Relaxed structures from a DFT study of the step SiCl2(g) + Cl* → SiCl3* (at a surface Ge atom next to Ge) on Cl-covered Si(001)-2×1

They can include metastable forms, forms that only their symmetry keeps from distorting, and reference structures, such as a clean host or a free molecule. Many lattices were held, and may come from another functional. Learned potentials proposed many of the starting structures, and made any amorphous part.

A slab (18 Cl, 2 Ge, 32 H and 111 Si atoms), relaxed in r2SCAN+rVV10 with the first 64 atoms held:
163
Lattice="15.3748 0 0 0 15.3748 0 0 0 22" pbc="T T F"
H 1.922 0.789 4.75
H 5.766 0.789 4.75
H 9.609 0.789 4.75
H 13.453 0.789 4.75
H 1.922 3.055 4.75
H 5.766 3.055 4.75
H 9.609 3.055 4.75
H 13.453 3.055 4.75
H 1.922 4.633 4.75
H 5.766 4.633 4.75
H 9.609 4.633 4.75
H 13.453 4.633 4.75
H 1.922 6.899 4.75
H 5.766 6.899 4.75
H 9.609 6.899 4.75
H 13.453 6.899 4.75
H 1.922 8.476 4.75
H 5.766 8.476 4.75
H 9.609 8.476 4.75
H 13.453 8.476 4.75
H 1.922 10.742 4.75
H 5.766 10.742 4.75
H 9.609 10.742 4.75
H 13.453 10.742 4.75
H 1.922 12.32 4.75
H 5.766 12.32 4.75
H 9.609 12.32 4.75
H 13.453 12.32 4.75
H 1.922 14.586 4.75
H 5.766 14.586 4.75
H 9.609 14.586 4.75
H 13.453 14.586 4.75
Si 1.922 1.922 5.718
Si 5.766 1.922 5.718
Si 9.609 1.922 5.718
Si 13.453 1.922 5.718
Si 1.922 5.766 5.718
Si 5.766 5.766 5.718
Si 9.609 5.766 5.718
Si 13.453 5.766 5.718
Si 1.922 9.609 5.718
Si 5.766 9.609 5.718
Si 9.609 9.609 5.718
Si 13.453 9.609 5.718
Si 1.922 13.453 5.718
Si 5.766 13.453 5.718
Si 9.609 13.453 5.718
Si 13.453 13.453 5.718
Si 0 1.922 7.077
Si 3.844 1.922 7.077
Si 7.687 1.922 7.077
Si 11.531 1.922 7.077
Si 0 5.766 7.077
Si 3.844 5.766 7.077
Si 7.687 5.766 7.077
Si 11.531 5.766 7.077
Si 0 9.609 7.077
Si 3.844 9.609 7.077
Si 7.687 9.609 7.077
Si 11.531 9.609 7.077
Si 0 13.453 7.077
Si 3.844 13.453 7.077
Si 7.687 13.453 7.077
Si 11.531 13.453 7.077
Si 3.874 0 8.429
Si 7.656 0 8.428
Si 15.35 0 8.427
Si 3.879 3.846 8.438
Si 7.653 3.846 8.439
Si 11.557 3.844 8.43
Si 15.354 3.846 8.435
Si 3.881 7.686 8.444
Si 7.652 7.685 8.443
Si 11.547 7.687 8.441
Si 15.35 7.686 8.435
Si 3.875 11.53 8.433
Si 7.653 11.531 8.432
Si 11.555 11.53 8.43
Si 15.344 11.533 8.427
Si 11.571 15.373 8.422
Si 1.923 0.002 9.708
Si 9.607 3.844 9.715
Si 1.932 3.854 9.723
Si 1.927 7.684 9.723
Si 9.595 7.678 9.738
Si 1.919 11.535 9.705
Si 9.603 11.523 9.71
Si 9.619 15.37 9.687
Si 5.763 0.004 9.861
Si 13.453 3.836 9.851
Si 5.764 3.858 9.887
Si 5.769 7.677 9.897
Si 13.449 7.691 9.856
Si 5.764 11.524 9.871
Si 13.45 11.541 9.851
Si 13.46 15.371 9.853
Si 1.925 1.922 11.029
Si 9.623 1.906 11.009
Si 1.912 9.618 11.026
Si 1.921 13.455 11.026
Si 9.621 13.456 11.008
Si 9.589 5.748 11.064
Si 1.944 5.77 11.064
Si 9.583 9.612 11.051
Si 13.46 1.912 11.244
Si 13.451 5.761 11.232
Si 13.448 9.624 11.238
Si 5.763 1.924 11.261
Si 5.768 5.764 11.328
Si 5.763 9.607 11.286
Si 5.762 13.455 11.25
Si 13.46 13.457 11.254
Si 0.089 1.915 12.5
Si 3.748 1.924 12.516
Si 7.795 1.904 12.477
Si 11.452 1.901 12.49
Si 11.454 5.731 12.491
Si 0.073 5.758 12.488
Si 0.073 9.628 12.496
Si 3.733 9.616 12.514
Si 11.441 9.657 12.483
Si 0.095 13.454 12.51
Si 3.749 13.458 12.503
Si 7.789 13.467 12.469
Si 11.444 13.47 12.495
Si 7.79 5.737 12.595
Si 3.75 5.78 12.603
Si 7.77 9.633 12.565
Si 0.711 0 13.721
Si 3.129 -0.001 13.723
Si 10.815 0.001 13.718
Si 0.676 3.842 13.71
Si 3.089 3.823 13.745
Si 8.461 3.767 13.733
Si 10.868 3.819 13.703
Si 0.639 7.689 13.688
Si 3.04 7.733 13.748
Ge 10.872 7.7 13.736
Si 0.712 11.534 13.727
Si 3.133 11.543 13.721
Si 8.421 11.583 13.711
Si 10.834 11.56 13.71
Si 8.397 15.367 13.704
Ge 8.368 7.701 13.868
Cl 11.591 3.841 15.626
Cl 15.338 3.842 15.638
Cl 15.31 7.673 15.615
Cl 3.878 11.579 15.638
Cl 11.537 11.55 15.64
Cl 7.651 15.306 15.617
Cl 0.003 0 15.652
Cl 11.515 0.001 15.651
Cl 7.965 3.41 15.697
Cl 3.663 3.693 15.718
Cl 11.8 7.761 15.692
Cl 0.013 11.53 15.66
Cl 7.79 11.731 15.659
Cl 3.828 15.353 15.656
Cl 5.993 5.985 15.776
Cl 3.435 7.965 15.751
Si 7.501 7.33 16.063
Cl 6.705 8.915 17.04
Cl 8.919 6.489 17.243

A slab (18 Cl, 2 Ge, 32 H and 111 Si atoms), relaxed in rev-vdW-DF2 with the first 64 atoms held:
163
Lattice="15.3748 0 0 0 15.3748 0 0 0 22" pbc="T T F"
H 1.922 0.789 4.75
H 5.766 0.789 4.75
H 9.609 0.789 4.75
H 13.453 0.789 4.75
H 1.922 3.055 4.75
H 5.766 3.055 4.75
H 9.609 3.055 4.75
H 13.453 3.055 4.75
H 1.922 4.633 4.75
H 5.766 4.633 4.75
H 9.609 4.633 4.75
H 13.453 4.633 4.75
H 1.922 6.899 4.75
H 5.766 6.899 4.75
H 9.609 6.899 4.75
H 13.453 6.899 4.75
H 1.922 8.476 4.75
H 5.766 8.476 4.75
H 9.609 8.476 4.75
H 13.453 8.476 4.75
H 1.922 10.742 4.75
H 5.766 10.742 4.75
H 9.609 10.742 4.75
H 13.453 10.742 4.75
H 1.922 12.32 4.75
H 5.766 12.32 4.75
H 9.609 12.32 4.75
H 13.453 12.32 4.75
H 1.922 14.586 4.75
H 5.766 14.586 4.75
H 9.609 14.586 4.75
H 13.453 14.586 4.75
Si 1.922 1.922 5.718
Si 5.766 1.922 5.718
Si 9.609 1.922 5.718
Si 13.453 1.922 5.718
Si 1.922 5.766 5.718
Si 5.766 5.766 5.718
Si 9.609 5.766 5.718
Si 13.453 5.766 5.718
Si 1.922 9.609 5.718
Si 5.766 9.609 5.718
Si 9.609 9.609 5.718
Si 13.453 9.609 5.718
Si 1.922 13.453 5.718
Si 5.766 13.453 5.718
Si 9.609 13.453 5.718
Si 13.453 13.453 5.718
Si 0 1.922 7.077
Si 3.844 1.922 7.077
Si 7.687 1.922 7.077
Si 11.531 1.922 7.077
Si 0 5.766 7.077
Si 3.844 5.766 7.077
Si 7.687 5.766 7.077
Si 11.531 5.766 7.077
Si 0 9.609 7.077
Si 3.844 9.609 7.077
Si 7.687 9.609 7.077
Si 11.531 9.609 7.077
Si 0 13.453 7.077
Si 3.844 13.453 7.077
Si 7.687 13.453 7.077
Si 11.531 13.453 7.077
Si 3.873 0 8.44
Si 7.656 0 8.44
Si 11.57 -0.001 8.433
Si 15.349 0 8.438
Si 3.879 3.846 8.449
Si 11.557 3.844 8.442
Si 15.355 3.846 8.447
Si 15.351 7.686 8.447
Si 3.874 11.53 8.444
Si 7.653 11.531 8.443
Si 11.555 11.53 8.441
Si 15.344 11.534 8.438
Si 7.654 3.846 8.451
Si 3.88 7.686 8.455
Si 7.653 7.685 8.455
Si 11.545 7.687 8.452
Si 1.923 0.002 9.73
Si 9.607 3.845 9.739
Si 1.933 3.855 9.748
Si 1.927 7.683 9.748
Si 1.919 11.535 9.728
Si 9.603 11.522 9.733
Si 9.618 15.371 9.71
Si 9.595 7.677 9.763
Si 5.763 0.004 9.879
Si 13.453 3.835 9.87
Si 5.764 3.859 9.905
Si 5.769 7.676 9.915
Si 13.449 7.692 9.873
Si 5.763 11.524 9.889
Si 13.45 11.542 9.87
Si 13.46 15.371 9.872
Si 9.624 1.907 11.044
Si 9.621 13.456 11.041
Si 1.925 1.922 11.064
Si 9.587 5.749 11.103
Si 1.946 5.77 11.102
Si 1.911 9.619 11.062
Si 9.584 9.612 11.087
Si 1.92 13.456 11.061
Si 5.763 1.924 11.287
Si 13.459 1.911 11.272
Si 13.451 5.76 11.258
Si 5.761 9.607 11.312
Si 13.449 9.625 11.263
Si 5.761 13.455 11.277
Si 13.46 13.457 11.282
Si 5.768 5.764 11.355
Si 0.084 1.913 12.542
Si 7.79 1.904 12.518
Si 11.456 1.901 12.533
Si 11.46 5.731 12.535
Si 0.067 5.756 12.529
Si 0.067 9.629 12.537
Si 11.448 9.661 12.525
Si 3.753 13.459 12.544
Si 7.784 13.469 12.509
Si 11.448 13.472 12.535
Si 3.752 1.924 12.557
Si 7.782 5.738 12.641
Si 3.757 5.782 12.65
Si 3.736 9.617 12.556
Si 7.764 9.636 12.604
Si 0.09 13.454 12.553
Si 0.631 7.689 13.737
Si 0.708 0 13.774
Si 3.134 0 13.775
Si 10.818 0.001 13.771
Si 0.67 3.841 13.762
Si 3.09 3.822 13.796
Si 8.458 3.767 13.785
Si 10.871 3.819 13.756
Si 3.038 7.735 13.799
Ge 10.882 7.703 13.796
Si 0.708 11.534 13.78
Si 3.136 11.545 13.773
Si 8.417 11.585 13.76
Si 10.837 11.563 13.76
Si 8.393 15.367 13.755
Ge 8.363 7.706 13.925
Cl 15.365 0.002 15.719
Cl 11.605 3.84 15.693
Cl 15.322 3.842 15.703
Cl 15.298 7.674 15.679
Cl 15.372 11.529 15.726
Cl 3.892 11.587 15.704
Cl 11.551 11.556 15.705
Cl 7.776 11.73 15.722
Cl 7.629 15.3 15.678
Cl 3.845 15.353 15.721
Cl 11.531 15.373 15.716
Cl 7.953 3.396 15.762
Cl 3.667 3.682 15.785
Cl 5.978 5.977 15.823
Cl 11.806 7.765 15.772
Cl 3.424 7.975 15.82
Si 7.496 7.331 16.135
Cl 6.694 8.918 17.138
Cl 8.92 6.473 17.325

A slab (18 Cl, 2 Ge, 32 H and 111 Si atoms), relaxed in PBEsol with the first 64 atoms held:
163
Lattice="15.3748 0 0 0 15.3748 0 0 0 22" pbc="T T F"
H 1.922 0.789 4.75
H 5.766 0.789 4.75
H 9.609 0.789 4.75
H 13.453 0.789 4.75
H 1.922 3.055 4.75
H 5.766 3.055 4.75
H 9.609 3.055 4.75
H 13.453 3.055 4.75
H 1.922 4.633 4.75
H 5.766 4.633 4.75
H 9.609 4.633 4.75
H 13.453 4.633 4.75
H 1.922 6.899 4.75
H 5.766 6.899 4.75
H 9.609 6.899 4.75
H 13.453 6.899 4.75
H 1.922 8.476 4.75
H 5.766 8.476 4.75
H 9.609 8.476 4.75
H 13.453 8.476 4.75
H 1.922 10.742 4.75
H 5.766 10.742 4.75
H 9.609 10.742 4.75
H 13.453 10.742 4.75
H 1.922 12.32 4.75
H 5.766 12.32 4.75
H 9.609 12.32 4.75
H 13.453 12.32 4.75
H 1.922 14.586 4.75
H 5.766 14.586 4.75
H 9.609 14.586 4.75
H 13.453 14.586 4.75
Si 1.922 1.922 5.718
Si 5.766 1.922 5.718
Si 9.609 1.922 5.718
Si 13.453 1.922 5.718
Si 1.922 5.766 5.718
Si 5.766 5.766 5.718
Si 9.609 5.766 5.718
Si 13.453 5.766 5.718
Si 1.922 9.609 5.718
Si 5.766 9.609 5.718
Si 9.609 9.609 5.718
Si 13.453 9.609 5.718
Si 1.922 13.453 5.718
Si 5.766 13.453 5.718
Si 9.609 13.453 5.718
Si 13.453 13.453 5.718
Si 0 1.922 7.077
Si 3.844 1.922 7.077
Si 7.687 1.922 7.077
Si 11.531 1.922 7.077
Si 0 5.766 7.077
Si 3.844 5.766 7.077
Si 7.687 5.766 7.077
Si 11.531 5.766 7.077
Si 0 9.609 7.077
Si 3.844 9.609 7.077
Si 7.687 9.609 7.077
Si 11.531 9.609 7.077
Si 0 13.453 7.077
Si 3.844 13.453 7.077
Si 7.687 13.453 7.077
Si 11.531 13.453 7.077
Si 3.876 0 8.429
Si 7.654 0 8.428
Si 15.349 0 8.426
Si 3.881 3.846 8.437
Si 7.651 3.846 8.438
Si 11.558 3.844 8.43
Si 15.353 3.846 8.435
Si 3.882 7.686 8.443
Si 7.651 7.685 8.442
Si 11.547 7.687 8.441
Si 15.348 7.686 8.435
Si 3.876 11.53 8.432
Si 7.651 11.531 8.432
Si 11.556 11.53 8.429
Si 15.342 11.533 8.426
Si 11.572 15.373 8.421
Si 1.923 0.003 9.707
Si 9.606 3.844 9.715
Si 1.932 3.855 9.723
Si 1.927 7.684 9.722
Si 9.595 7.677 9.739
Si 1.919 11.535 9.705
Si 9.603 11.522 9.711
Si 9.619 15.369 9.686
Si 13.452 3.836 9.85
Si 13.45 11.541 9.85
Si 5.763 0.004 9.86
Si 5.765 3.859 9.885
Si 5.77 7.677 9.895
Si 13.449 7.691 9.854
Si 5.764 11.524 9.871
Si 13.46 15.37 9.851
Si 1.925 1.922 11.031
Si 9.622 1.906 11.011
Si 1.912 9.618 11.028
Si 1.921 13.456 11.029
Si 9.621 13.456 11.011
Si 9.585 5.748 11.07
Si 1.945 5.77 11.067
Si 9.582 9.611 11.055
Si 13.46 1.912 11.239
Si 13.45 5.761 11.229
Si 13.447 9.623 11.234
Si 5.761 13.455 11.246
Si 13.46 13.457 11.249
Si 5.763 1.924 11.254
Si 5.77 5.765 11.323
Si 5.765 9.607 11.283
Si 0.086 1.915 12.498
Si 3.752 1.924 12.512
Si 7.79 1.904 12.474
Si 11.454 1.9 12.486
Si 11.455 5.732 12.491
Si 0.07 5.758 12.486
Si 0.07 9.629 12.493
Si 3.736 9.617 12.511
Si 11.444 9.656 12.483
Si 0.091 13.454 12.507
Si 3.752 13.46 12.502
Si 7.784 13.468 12.468
Si 11.448 13.47 12.493
Si 7.783 5.741 12.6
Si 3.756 5.782 12.597
Si 7.768 9.631 12.565
Si 0.713 0.001 13.715
Si 3.126 0.001 13.717
Si 10.813 0 13.713
Si 0.681 3.842 13.706
Si 3.089 3.826 13.735
Si 8.462 3.768 13.726
Si 10.864 3.817 13.697
Si 0.642 7.69 13.684
Si 3.039 7.733 13.738
Ge 10.871 7.7 13.738
Si 0.712 11.535 13.72
Si 3.126 11.544 13.715
Si 8.422 11.583 13.707
Si 10.83 11.56 13.706
Si 8.4 15.368 13.699
Ge 8.37 7.702 13.871
Cl 11.577 3.827 15.63
Cl 15.361 3.84 15.645
Cl 15.321 7.677 15.62
Cl 3.841 11.58 15.649
Cl 11.517 11.55 15.648
Cl 7.668 15.314 15.624
Cl 0.019 0.002 15.656
Cl 11.502 0 15.655
Cl 7.974 3.422 15.698
Cl 3.663 3.71 15.714
Cl 11.792 7.759 15.698
Cl 3.441 7.954 15.747
Cl 0.025 11.532 15.663
Cl 7.8 11.726 15.664
Cl 3.812 15.358 15.661
Cl 5.999 5.983 15.792
Si 7.512 7.332 16.076
Cl 6.724 8.923 17.065
Cl 8.934 6.491 17.264
